Relaxed structures from a DFT study of an N dangling bond (backed by two Si) near the interface of nitrided SiO2 on Si0.75Ge0.25(110) strained to Si

They can include metastable forms and reference structures, such as a clean host or a free molecule. Learned potentials proposed many of the starting structures, and made any amorphous part.

A reaction's end (Ge24H4N8O68Si131), relaxed in HSE06:
235
Lattice="10.8886 0 0 0 11.5491 0 -0.7137 -0.4219 31.6983" pbc="T T T"
Si 1.353 7.777 0.525
Si 2.519 5.645 0.688
Si 7.753 1.769 0.876
Si 7.963 5.511 0.933
Si 6.698 7.491 0.916
Si 2.817 9.543 0.894
Si 6.549 11.333 0.94
Si 7.968 9.45 1.041
Si 1.247 11.351 1.007
Si 2.345 1.89 1.082
Si 1.068 3.859 1.107
Si 6.513 3.698 1.159
Ge 10.799 7.606 2.621
Si 9.311 1.78 2.72
Si 3.777 5.725 2.747
Si 9.319 5.696 2.835
Si 3.788 1.746 2.938
Ge 5.311 7.534 2.871
Si 3.962 9.498 2.905
Si 9.352 9.513 2.911
Si 5.226 11.429 2.885
Si 10.717 11.421 2.898
Ge 5.1 3.747 3.014
Si 10.592 3.755 2.956
Si 7.949 1.807 4.683
Si 2.498 5.676 4.727
Si 1.133 7.567 4.731
Si 1.145 3.758 4.805
Si 6.629 3.754 4.842
Si 7.988 5.682 4.79
Ge 2.518 9.495 4.808
Si 6.588 11.46 4.794
Ge 2.469 1.785 4.891
Si 6.606 7.551 4.864
Ge 7.97 9.503 4.854
Si 1.092 11.409 4.861
Ge 9.283 1.787 6.69
Si 3.889 5.657 6.661
Si 9.326 5.697 6.718
Si 10.684 7.6 6.697
Ge 3.915 1.815 6.838
Si 5.289 3.765 6.763
Ge 10.701 3.76 6.77
Si 5.235 7.581 6.763
Si 3.902 9.508 6.769
Si 9.317 9.494 6.817
Si 5.283 11.409 6.765
Si 10.66 11.395 6.773
Ge 2.525 5.665 8.641
Si 1.143 7.612 8.643
Si 7.945 1.798 8.684
Si 1.16 3.712 8.734
Si 6.601 3.718 8.692
Ge 7.959 5.674 8.675
Si 6.569 7.612 8.708
Si 2.544 9.487 8.69
Si 7.964 9.503 8.737
Ge 1.155 11.429 8.718
Si 6.615 11.42 8.706
Si 2.524 1.827 8.776
Si 9.307 1.795 10.614
Si -0.185 3.685 10.648
Ge 5.232 3.738 10.644
Si 3.884 5.697 10.6
Si -0.165 7.637 10.618
Si 5.237 7.597 10.641
Si 3.846 9.472 10.647
Si -0.22 -0.118 10.674
Ge 5.226 -0.129 10.676
Si 3.837 1.809 10.708
Ge 9.373 5.669 10.658
Si 9.324 9.513 10.659
Si 7.946 1.796 12.535
Ge 2.487 5.676 12.53
Si 1.172 -0.125 12.576
Si 1.148 3.691 12.577
Si 6.6 3.694 12.589
Ge 7.94 5.667 12.636
Si 1.122 7.637 12.588
Si 6.552 7.602 12.584
Si 2.53 9.516 12.592
Ge 7.967 9.513 12.641
Si 6.585 -0.092 12.658
Si 2.526 1.785 12.658
Ge -0.171 -0.151 14.546
Ge 9.286 1.803 14.502
Si -0.234 3.748 14.463
Si 5.235 3.668 14.483
Ge 3.932 5.657 14.491
Si -0.219 7.599 14.534
Si 5.26 7.649 14.527
Si 3.901 9.56 14.517
Si 5.292 -0.116 14.643
Si 3.867 1.765 14.618
Si 9.341 5.671 14.569
Si 9.314 9.493 14.625
Si 1.11 3.727 16.349
Si 6.535 3.694 16.401
Si 2.498 5.597 16.37
Ge 1.276 7.623 16.404
Si 6.665 7.669 16.414
Si 2.426 1.817 16.508
Ge 7.927 1.787 16.526
Ge 7.909 5.647 16.501
Si 2.586 9.599 16.451
Si 1.111 -0.129 16.557
Si 8.074 9.521 16.631
Si 6.582 -0.199 16.669
Si 3.921 5.644 18.178
Si 5.217 7.568 18.204
Si 5.207 3.718 18.301
Si -0.159 3.783 18.29
Si 9.441 5.712 18.312
Si 3.744 1.786 18.444
Si 9.346 1.877 18.433
Si -0.01 7.518 18.373
Si -0.245 -0.061 18.528
Si 3.799 9.386 18.452
Si 5.07 -0.103 18.553
Si 9.48 9.395 18.596
O 0.944 3.985 19.512
O 6.327 4.006 19.51
O 3.195 5.857 19.64
O 2.74 8.913 19.638
H 8.494 1.935 19.652
O 5.958 7.458 19.665
O 0.719 0.241 19.824
O 9.068 5.937 19.925
N 0.651 7.107 19.978
O 8.625 9.058 19.968
O 5.622 0.407 20.074
N 3.158 1.418 20.103
Si 1.858 8.082 20.74
Si 1.662 1.058 20.842
Si 4.615 1.294 21.039
Si 10.286 6.353 20.952
Si 1.051 3.927 21.134
Si 5.996 4.044 21.104
Si 3.447 5.696 21.233
Si 5.919 7.143 21.243
O 4.951 2.85 21.316
O 0.902 2.354 21.484
N 5.191 5.556 21.517
Si 8.541 8.477 21.486
O 1.12 9.249 21.597
O 2.513 4.439 21.651
O 7.423 7.337 21.721
N -0.217 4.897 21.812
O 7.327 3.571 21.91
N 2.83 7.176 21.897
O 9.832 7.589 21.909
O 2.006 0.126 22.103
O 5.144 8.306 22.068
O 8.293 9.78 22.384
O 4.68 0.668 22.52
O 8.245 0.923 22.535
Si 1.723 10.231 22.722
Si 7.806 2.441 22.996
Si 3.818 8.139 22.976
O 3.096 9.556 23.246
Si 8.052 11.043 23.334
Si 10.012 4.517 23.373
O 9.176 3.117 23.561
Si 5.521 0.771 23.899
O 6.485 2.119 23.94
O 8.99 5.668 23.863
O 0.689 10.422 23.911
O 6.548 11.063 23.944
O 0.476 4.476 24.277
O 4.25 7.589 24.439
O 9.075 10.874 24.562
O 6.755 6.845 24.742
O 4.428 0.681 25.1
Si -0.327 10.619 25.118
Si 8.164 6.158 25.17
Si 5.333 6.999 25.493
O 0.791 6.811 25.625
Si 0.924 5.178 25.652
O 4.797 5.554 25.914
O 9.049 7.291 25.9
O 0.06 0.394 25.968
O -0.208 9.297 26.049
O 2.39 4.631 26.064
H 7.884 5.025 26.06
Si -0.366 7.719 26.367
Si 4.152 -0.055 26.518
O 5.006 10.149 26.536
O -0.234 4.739 26.696
Si 3.824 4.707 26.847
O 5.547 7.76 26.919
O 2.633 11.055 26.925
O 4.663 3.334 27.07
Si -0.419 0.789 27.459
O 8.986 0.145 27.61
O 4.713 0.856 27.714
O -0.434 2.367 27.716
Si 5.635 9.189 27.658
O 7.16 9.668 27.89
O -0.264 7.468 27.962
Si -0.179 3.916 28.067
Si 4.848 2.326 28.324
O 3.562 5.347 28.315
Si 1.919 10.729 28.358
O 0.635 0.137 28.507
O 1.51 9.187 28.618
Si 8.217 10.662 28.585
O 1.271 4.159 28.711
O 9.616 4.528 29.087
O 4.817 9.221 29.085
O 6.2 2.291 29.21
Si 0.702 7.887 29.181
O 3.641 2.728 29.3
O 9.355 9.739 29.257
Si 2.316 5.218 29.35
O 1.75 6.71 29.481
O 2.979 11.051 29.555
O 7.449 0.002 29.691
O 8.598 2.395 30.011
Si 7.26 1.53 30.198
Si 4.01 10.008 30.27
Si 9.137 3.841 30.466
H 2.695 0.987 30.73
N -0.091 8.038 30.718
Si 9.686 9.349 30.783
Si 3.427 3.108 30.854
N 2.646 4.654 30.937
O 8.091 4.809 31.225
O 4.991 10.876 31.209
O 3.129 9.075 31.269
N 2.612 1.739 31.405
O -0.506 3.511 31.412
H 5.092 7.117 31.423
O 4.87 3.344 31.517
O 8.3 8.939 31.475
O -0.558 10.665 31.485

A reaction's end (Ge24H4N8O68Si131), relaxed in HSE06:
235
Lattice="10.8886 0 0 0 11.5491 0 -0.7137 -0.4219 31.6983" pbc="T T T"
O 5.122 3.327 0.114
N 2.372 2.951 0.245
Si 1.297 7.876 0.504
Si 1.107 4.088 0.745
Si 2.512 5.873 0.655
Si 7.777 5.491 0.808
Si 7.745 1.773 0.885
Si 6.616 7.517 0.899
Si 2.829 9.528 0.881
Si 6.554 11.331 0.932
Si 7.938 9.444 1.029
Si 1.246 11.229 0.991
Si 6.365 3.618 1.147
Si 2.343 1.665 1.391
H 1.335 2.119 2.408
Ge 10.741 7.572 2.572
Si 9.365 1.778 2.665
Si 10.726 3.725 2.715
Si 9.285 5.598 2.679
Si 3.75 5.737 2.748
Ge 5.296 7.529 2.886
Si 3.953 9.49 2.908
Si 9.322 9.482 2.904
Si 5.334 11.342 2.929
Si 10.71 11.364 2.873
Si 3.999 1.674 3.005
Ge 5.121 3.783 3.09
Si 8.003 1.8 4.653
Si 1.17 3.733 4.689
Si 8.044 5.644 4.727
Si 2.491 5.669 4.724
Si 1.109 7.545 4.695
Ge 2.505 9.473 4.799
Si 1.104 11.403 4.833
Si 6.672 11.421 4.825
Ge 2.523 1.759 4.858
Si 6.671 3.741 4.878
Si 6.637 7.505 4.851
Ge 8.005 9.451 4.879
Ge 9.307 1.776 6.678
Ge -0.144 3.734 6.693
Si 3.902 5.636 6.653
Si 9.361 5.671 6.677
Si 5.261 7.551 6.75
Si 10.712 7.576 6.694
Si 3.926 9.482 6.746
Ge 3.931 1.794 6.835
Si 5.307 3.745 6.778
Si 9.356 9.469 6.828
Si 5.308 11.391 6.759
Si 10.683 11.383 6.759
Ge 2.55 5.643 8.638
Ge 7.987 5.652 8.644
Si 1.173 7.592 8.637
Si 7.964 1.784 8.673
Si 1.179 3.693 8.691
Si 6.618 3.703 8.701
Si 6.593 7.59 8.698
Si 2.574 9.469 8.678
Si 7.985 9.486 8.736
Ge 1.179 11.411 8.707
Si 6.633 11.403 8.705
Si 2.546 1.81 8.774
Si 9.326 1.781 10.605
Si -0.164 3.671 10.619
Si 3.904 5.682 10.601
Ge 9.393 5.655 10.639
Si -0.144 7.624 10.61
Si 5.261 7.581 10.637
Si 3.869 9.458 10.642
Si -0.199 -0.133 10.666
Ge 5.246 -0.141 10.678
Si 3.855 1.796 10.71
Ge 5.252 3.725 10.654
Si 9.343 9.499 10.66
Si 7.966 1.785 12.532
Ge 2.503 5.666 12.53
Si 1.189 -0.137 12.574
Si 1.162 3.681 12.562
Si 6.619 3.683 12.597
Ge 7.961 5.657 12.626
Si 1.138 7.628 12.586
Si 6.57 7.591 12.588
Si 2.549 9.505 12.59
Ge 7.984 9.503 12.644
Si 6.603 -0.102 12.664
Si 2.542 1.775 12.66
Ge -0.156 -0.157 14.548
Ge 9.3 1.796 14.502
Si -0.217 3.741 14.458
Si 5.251 3.661 14.491
Ge 3.946 5.651 14.495
Si -0.204 7.594 14.535
Si 5.276 7.641 14.537
Si 3.915 9.553 14.522
Si 3.88 1.759 14.624
Si 9.357 5.665 14.565
Si 9.327 9.488 14.633
Si 5.305 -0.122 14.652
Si 1.124 3.724 16.351
Si 6.548 3.69 16.41
Si 2.511 5.596 16.376
Ge 1.286 7.621 16.41
Si 6.672 7.665 16.436
Si 2.445 1.816 16.521
Ge 7.938 1.78 16.529
Ge 7.923 5.644 16.5
Si 2.594 9.599 16.456
Si 1.123 -0.128 16.562
Si 8.081 9.519 16.641
Si 6.587 -0.202 16.688
Si 3.929 5.645 18.191
Si 5.214 7.577 18.228
Si 5.222 3.723 18.313
Si -0.15 3.781 18.293
Si 9.453 5.714 18.313
Si 9.357 1.876 18.436
Si -0.002 7.524 18.38
Si -0.231 -0.061 18.537
Si 3.758 1.791 18.468
Si 3.794 9.391 18.465
Si 5.075 -0.105 18.585
Si 9.485 9.399 18.607
O 0.95 3.971 19.519
O 6.34 4.021 19.522
O 3.192 5.847 19.648
H 8.502 1.936 19.653
O 5.916 7.498 19.71
O 2.739 8.92 19.658
O 0.732 0.237 19.836
O 9.066 5.95 19.921
N 0.652 7.116 19.989
O 8.628 9.073 19.982
O 5.613 0.387 20.119
N 3.167 1.43 20.125
Si 1.858 8.086 20.76
Si 1.672 1.052 20.859
Si 10.281 6.362 20.954
Si 4.617 1.298 21.076
Si 1.047 3.92 21.142
Si 6.005 4.055 21.115
Si 3.443 5.69 21.242
O 4.971 2.853 21.324
Si 5.904 7.152 21.282
O 0.904 2.346 21.501
N 5.186 5.558 21.531
Si 8.534 8.491 21.499
O 1.124 9.244 21.635
O 2.509 4.433 21.661
O 7.418 7.348 21.731
N -0.225 4.899 21.805
O 7.336 3.598 21.927
N 2.826 7.168 21.909
O 9.825 7.596 21.915
O 2.039 0.108 22.105
O 5.14 8.287 22.156
O 8.269 9.791 22.401
O 8.219 0.943 22.53
O 4.669 0.708 22.575
Si 1.73 10.23 22.756
Si 7.811 2.462 23.009
Si 3.794 8.1 23.031
O 3.076 9.52 23.314
Si 8.031 11.067 23.34
Si 10.01 4.534 23.372
O 9.192 3.124 23.568
O 8.974 5.672 23.864
O 0.691 10.484 23.931
Si 5.52 0.818 23.951
O 6.498 2.157 23.971
O 6.537 11.099 23.976
O 0.487 4.531 24.259
O 4.195 7.481 24.482
O 9.068 10.924 24.557
O 6.724 6.817 24.772
Si -0.338 10.686 25.127
O 4.452 0.772 25.181
Si 8.16 6.172 25.178
Si 5.311 6.951 25.542
Si 0.919 5.259 25.626
O 0.776 6.89 25.594
O 9.033 7.345 25.861
O 0.026 0.465 25.982
O 4.857 5.484 26.029
O 2.377 4.724 26.071
H 7.922 5.051 26.094
O -0.237 9.361 26.053
Si -0.39 7.78 26.346
Si 4.108 0.016 26.578
O 4.92 10.192 26.551
O -0.241 4.817 26.657
Si 3.768 4.73 26.922
O 5.503 7.795 26.924
O 2.57 11.161 26.948
O 4.389 3.294 27.319
Si -0.457 0.881 27.468
O 8.94 0.247 27.61
O -0.441 2.465 27.717
Si 5.588 9.235 27.651
O 4.628 0.859 27.848
O 7.115 9.739 27.84
O -0.297 7.515 27.941
Si -0.238 4.028 28.043
O 3.516 5.448 28.346
Si 1.864 10.832 28.389
O 0.581 0.242 28.536
Si 4.548 2.284 28.581
O 1.416 9.296 28.59
Si 8.145 10.753 28.553
O 1.161 4.335 28.788
O 9.437 4.628 28.927
O 4.8 9.282 29.093
Si 0.653 7.983 29.156
O 9.272 9.832 29.248
Si 2.277 5.365 29.373
O 5.896 2.35 29.476
O 1.753 6.868 29.472
O 7.324 0.091 29.623
O 3.273 2.528 29.568
O 2.918 11.09 29.596
O 8.409 2.503 29.901
Si 7.13 1.58 30.227
Si 8.921 3.975 30.304
Si 3.972 10.06 30.274
N -0.147 8.104 30.688
Si 9.629 9.408 30.756
N 2.691 4.846 30.942
O 7.827 4.901 31.04
Si 3.012 3.151 31.057
O 4.936 10.923 31.241
O 10.175 3.77 31.27
O 3.128 9.074 31.255
H 4.982 7.192 31.433
O 8.266 8.962 31.463
O -0.579 10.703 31.468
